Relaxed surfaces of Tm2Ge2O7 (C2/m)

Miller indices refer to the conventional cell with roughly a = 6.9 Å, b = 9.0 Å, c = 4.9 Å, beta = 102.3°. A slab's termination, or an adsorbate's site, needn't be the most stable one. Unless it was free, the lattice is the bulk crystal's, which may come from another functional.

A (110) slab (4 Ge, 14 O and 4 Tm atoms), relaxed in r2SCAN:
22
Lattice="4.9432 0 0 0.7326 5.6149 0 0 0 25.0081" pbc="T T F"
O 2.2 2.077 7.611
O 4.567 5.159 7.985
Tm 0.684 3.365 8.346
Ge 3.108 0.985 8.602
O 4.362 2.012 9.363
O 2.03 0.559 9.968
O 1.457 3.623 10.281
Ge 2.434 4.843 11.08
Tm 5.047 2.174 11.462
O 3.824 4.093 11.814
O 0.727 0.163 12.196
O 3.483 1.432 12.812
O 1.119 3.116 13.194
Tm 4.839 5.036 13.546
Ge 2.509 2.366 13.928
O 3.486 3.586 14.727
O 2.18 1.035 15.04
O 5.524 5.198 15.646
Ge 1.102 0.61 16.406
Tm 4.259 3.845 16.662
O 0.376 2.051 17.023
O 2.743 5.133 17.397

A (110) slab with OH added as an adsorbate (8 Ge, 1 H, 29 O and 8 Tm atoms, net moment 1 μB), relaxed in r2SCAN with the first 30 atoms held:
46
Lattice="-4.2105 5.6149 0 -5.6758 -5.6149 0 0 0 25.0081" pbc="T T F"
O -7.686 2.077 6.361
O -2.743 2.077 6.361
O -6.052 -0.456 6.735
O -1.109 -0.456 6.735
Tm -4.992 -2.25 7.096
Tm -4.259 3.365 7.096
Ge -6.778 0.985 7.352
Ge -1.835 0.985 7.352
O -6.257 -3.603 8.113
O -5.524 2.012 8.113
O -7.856 0.559 8.718
O -2.913 0.559 8.718
O -4.219 -1.992 9.031
O -3.486 3.623 9.031
Ge -8.185 -0.771 9.83
Ge -3.242 -0.771 9.83
Tm -5.572 -3.441 10.212
Tm -4.839 2.174 10.212
O -6.795 -1.521 10.564
O -1.852 -1.521 10.564
O -9.159 0.163 10.946
O -4.216 0.163 10.946
O -6.403 1.432 11.562
O -1.46 1.432 11.562
O -4.556 -2.499 11.944
O -3.824 3.116 11.944
Tm -5.78 -0.579 12.296
Tm -0.837 -0.579 12.296
Ge -7.377 2.366 12.678
Ge -2.434 2.366 12.678
O -2.12 -2.072 13.479
O -7.188 -1.986 13.451
O -2.808 1.033 13.784
O -7.738 1.092 13.825
O -5.089 -0.573 14.394
O -4.321 5.243 14.386
Ge -3.81 0.412 15.135
Ge -8.863 0.758 15.166
Tm -6.597 -1.748 15.436
Tm -5.437 3.734 15.411
O -5.479 -3.486 15.787
O -4.747 1.707 15.853
O -2.778 -0.599 16.088
O -3.162 3.447 16.171
O -7.782 -0.087 16.262
H -3.174 3.088 17.069

A (110) slab with OH added as an adsorbate (8 Ge, 1 H, 29 O and 8 Tm atoms, net moment 1 μB), relaxed in r2SCAN with the first 30 atoms held:
46
Lattice="-4.2105 5.6149 0 -5.6758 -5.6149 0 0 0 25.0081" pbc="T T F"
O -7.686 2.077 6.361
O -2.743 2.077 6.361
O -6.052 -0.456 6.735
O -1.109 -0.456 6.735
Tm -4.992 -2.25 7.096
Tm -4.259 3.365 7.096
Ge -6.778 0.985 7.352
Ge -1.835 0.985 7.352
O -6.257 -3.603 8.113
O -5.524 2.012 8.113
O -7.856 0.559 8.718
O -2.913 0.559 8.718
O -4.219 -1.992 9.031
O -3.486 3.623 9.031
Ge -8.185 -0.771 9.83
Ge -3.242 -0.771 9.83
Tm -5.572 -3.441 10.212
Tm -4.839 2.174 10.212
O -6.795 -1.521 10.564
O -1.852 -1.521 10.564
O -9.159 0.163 10.946
O -4.216 0.163 10.946
O -6.403 1.432 11.562
O -1.46 1.432 11.562
O -4.556 -2.499 11.944
O -3.824 3.116 11.944
Tm -5.78 -0.579 12.296
Tm -0.837 -0.579 12.296
Ge -7.377 2.366 12.678
Ge -2.434 2.366 12.678
O -7.061 -2.056 13.488
O -2.211 -2.005 13.467
O -2.725 1.117 13.908
O -7.871 1.16 13.915
O -5.212 -0.152 14.265
O -4.304 5.078 14.318
Ge -3.954 0.74 15.159
Tm -6.06 -1.738 15.341
Ge -8.892 0.273 15.449
Tm -5.734 3.944 15.509
O -4.912 -3.594 15.653
O -4.649 2.154 15.842
O -7.567 -0.596 16.144
O -3.36 -0.616 16.077
O -0.276 -0.245 16.792
H -4.032 5.155 17.611

A (110) slab with OH added as an adsorbate (8 Ge, 1 H, 29 O and 8 Tm atoms, net moment 1 μB), relaxed in r2SCAN with the first 30 atoms held:
46
Lattice="-4.2105 5.6149 0 -5.6758 -5.6149 0 0 0 25.0081" pbc="T T F"
O -7.686 2.077 6.361
O -2.743 2.077 6.361
O -6.052 -0.456 6.735
O -1.109 -0.456 6.735
Tm -4.992 -2.25 7.096
Tm -4.259 3.365 7.096
Ge -6.778 0.985 7.352
Ge -1.835 0.985 7.352
O -6.257 -3.603 8.113
O -5.524 2.012 8.113
O -7.856 0.559 8.718
O -2.913 0.559 8.718
O -4.219 -1.992 9.031
O -3.486 3.623 9.031
Ge -8.185 -0.771 9.83
Ge -3.242 -0.771 9.83
Tm -5.572 -3.441 10.212
Tm -4.839 2.174 10.212
O -6.795 -1.521 10.564
O -1.852 -1.521 10.564
O -9.159 0.163 10.946
O -4.216 0.163 10.946
O -6.403 1.432 11.562
O -1.46 1.432 11.562
O -4.556 -2.499 11.944
O -3.824 3.116 11.944
Tm -5.78 -0.579 12.296
Tm -0.837 -0.579 12.296
Ge -7.377 2.366 12.678
Ge -2.434 2.366 12.678
O -7.133 -2.029 13.488
O -2.183 -2.034 13.485
O -7.716 1.032 13.801
O -2.757 1.058 13.819
O -5.116 -0.408 14.379
O -4.353 5.224 14.353
Ge -8.841 0.649 15.132
Ge -3.859 0.609 15.158
Tm -6.337 -1.767 15.391
Tm -5.583 3.889 15.504
O -5.288 -3.513 15.772
O -4.611 2.021 15.79
O -3.008 -0.517 16.151
O -7.865 -0.41 16.168
O -4.22 4.901 17.048
H -3.691 4.589 17.79

A (110) slab (8 Ge, 28 O and 8 Tm atoms), relaxed in r2SCAN with the first 30 atoms held:
44
Lattice="-4.2105 5.6149 0 -5.6758 -5.6149 0 0 0 25.0081" pbc="T T F"
O -7.686 2.077 6.361
O -2.743 2.077 6.361
O -6.052 -0.456 6.735
O -1.109 -0.456 6.735
Tm -4.992 -2.25 7.096
Tm -4.259 3.365 7.096
Ge -6.778 0.985 7.352
Ge -1.835 0.985 7.352
O -6.257 -3.603 8.113
O -5.524 2.012 8.113
O -7.856 0.559 8.718
O -2.913 0.559 8.718
O -4.219 -1.992 9.031
O -3.486 3.623 9.031
Ge -8.185 -0.771 9.83
Ge -3.242 -0.771 9.83
Tm -5.572 -3.441 10.212
Tm -4.839 2.174 10.212
O -6.795 -1.521 10.564
O -1.852 -1.521 10.564
O -9.159 0.163 10.946
O -4.216 0.163 10.946
O -6.403 1.432 11.562
O -1.46 1.432 11.562
O -4.556 -2.499 11.944
O -3.824 3.116 11.944
Tm -5.78 -0.579 12.296
Tm -0.837 -0.579 12.296
Ge -7.377 2.366 12.678
Ge -2.434 2.366 12.678
O -7.133 -2.03 13.48
O -2.189 -2.03 13.479
O -7.711 1.034 13.787
O -2.767 1.03 13.783
O -5.097 -0.417 14.398
O -4.364 5.2 14.397
Ge -8.786 0.613 15.157
Ge -3.84 0.61 15.155
Tm -6.362 -1.768 15.415
Tm -5.626 3.846 15.413
O -5.302 -3.563 15.776
O -4.562 2.052 15.772
O -7.878 -0.478 16.148
O -2.931 -0.481 16.146

A (110) slab with OH added as an adsorbate (8 Ge, 1 H, 29 O and 8 Tm atoms, net moment 1 μB), relaxed in HSE06+D4 with the first 30 atoms held:
46
Lattice="-4.2105 5.6149 0 -5.6758 -5.6149 0 0 0 25.0081" pbc="T T F"
O -7.686 2.077 6.361
O -2.743 2.077 6.361
O -6.052 -0.456 6.735
O -1.109 -0.456 6.735
Tm -4.992 -2.25 7.096
Tm -4.259 3.365 7.096
Ge -6.778 0.985 7.352
Ge -1.835 0.985 7.352
O -6.257 -3.603 8.113
O -5.524 2.012 8.113
O -7.856 0.559 8.718
O -2.913 0.559 8.718
O -4.219 -1.992 9.031
O -3.486 3.623 9.031
Ge -8.185 -0.771 9.83
Ge -3.242 -0.771 9.83
Tm -5.572 -3.441 10.212
Tm -4.839 2.174 10.212
O -6.795 -1.521 10.564
O -1.852 -1.521 10.564
O -9.159 0.163 10.946
O -4.216 0.163 10.946
O -6.403 1.432 11.562
O -1.46 1.432 11.562
O -4.556 -2.499 11.944
O -3.824 3.116 11.944
Tm -5.78 -0.579 12.296
Tm -0.837 -0.579 12.296
Ge -7.377 2.366 12.678
Ge -2.434 2.366 12.678
O -7.189 -1.985 13.45
O -2.125 -2.071 13.472
O -7.761 1.106 13.825
O -2.822 1.068 13.8
O -5.098 -0.558 14.375
O -4.339 5.252 14.377
Ge -3.851 0.463 15.14
Ge -8.908 0.781 15.129
Tm -6.573 -1.726 15.414
Tm -5.463 3.736 15.415
O -5.493 -3.47 15.78
O -4.794 1.747 15.814
O -2.82 -0.584 16.062
O -7.812 -0.047 16.259
O -3.098 3.661 16.253
H -3.094 3.511 17.205

A (110) slab with OH added as an adsorbate (8 Ge, 1 H, 29 O and 8 Tm atoms, net moment 1 μB), relaxed in HSE06+D4 with the first 30 atoms held:
46
Lattice="-4.2105 5.6149 0 -5.6758 -5.6149 0 0 0 25.0081" pbc="T T F"
O -7.686 2.077 6.361
O -2.743 2.077 6.361
O -6.052 -0.456 6.735
O -1.109 -0.456 6.735
Tm -4.992 -2.25 7.096
Tm -4.259 3.365 7.096
Ge -6.778 0.985 7.352
Ge -1.835 0.985 7.352
O -6.257 -3.603 8.113
O -5.524 2.012 8.113
O -7.856 0.559 8.718
O -2.913 0.559 8.718
O -4.219 -1.992 9.031
O -3.486 3.623 9.031
Ge -8.185 -0.771 9.83
Ge -3.242 -0.771 9.83
Tm -5.572 -3.441 10.212
Tm -4.839 2.174 10.212
O -6.795 -1.521 10.564
O -1.852 -1.521 10.564
O -9.159 0.163 10.946
O -4.216 0.163 10.946
O -6.403 1.432 11.562
O -1.46 1.432 11.562
O -4.556 -2.499 11.944
O -3.824 3.116 11.944
Tm -5.78 -0.579 12.296
Tm -0.837 -0.579 12.296
Ge -7.377 2.366 12.678
Ge -2.434 2.366 12.678
O -7.14 -2.03 13.484
O -2.181 -2.038 13.48
O -7.729 1.051 13.805
O -2.768 1.059 13.805
O -4.359 5.234 14.343
O -5.122 -0.406 14.372
Ge -3.862 0.609 15.14
Ge -8.857 0.663 15.122
Tm -6.348 -1.756 15.38
Tm -5.581 3.889 15.487
O -5.313 -3.506 15.762
O -4.613 2.021 15.764
O -3.005 -0.516 16.124
O -7.882 -0.396 16.154
O -4.18 4.884 17.024
H -3.656 4.638 17.789

A (110) slab (8 Ge, 28 O and 8 Tm atoms), relaxed in HSE06+D4 with the first 30 atoms held:
44
Lattice="-4.2105 5.6149 0 -5.6758 -5.6149 0 0 0 25.0081" pbc="T T F"
O -7.686 2.077 6.361
O -2.743 2.077 6.361
O -6.052 -0.456 6.735
O -1.109 -0.456 6.735
Tm -4.992 -2.25 7.096
Tm -4.259 3.365 7.096
Ge -6.778 0.985 7.352
Ge -1.835 0.985 7.352
O -6.257 -3.603 8.113
O -5.524 2.012 8.113
O -7.856 0.559 8.718
O -2.913 0.559 8.718
O -4.219 -1.992 9.031
O -3.486 3.623 9.031
Ge -8.185 -0.771 9.83
Ge -3.242 -0.771 9.83
Tm -5.572 -3.441 10.212
Tm -4.839 2.174 10.212
O -6.795 -1.521 10.564
O -1.852 -1.521 10.564
O -9.159 0.163 10.946
O -4.216 0.163 10.946
O -6.403 1.432 11.562
O -1.46 1.432 11.562
O -4.556 -2.499 11.944
O -3.824 3.116 11.944
Tm -5.78 -0.579 12.296
Tm -0.837 -0.579 12.296
Ge -7.377 2.366 12.678
Ge -2.434 2.366 12.678
O -7.134 -2.032 13.473
O -2.191 -2.032 13.473
O -7.719 1.042 13.783
O -2.776 1.042 13.783
O -5.102 -0.413 14.39
O -4.37 5.201 14.39
Ge -8.794 0.615 15.142
Ge -3.851 0.615 15.142
Tm -6.367 -1.768 15.402
Tm -5.634 3.847 15.402
O -5.308 -3.562 15.757
O -4.576 2.053 15.757
O -7.882 -0.476 16.126
O -2.938 -0.476 16.126
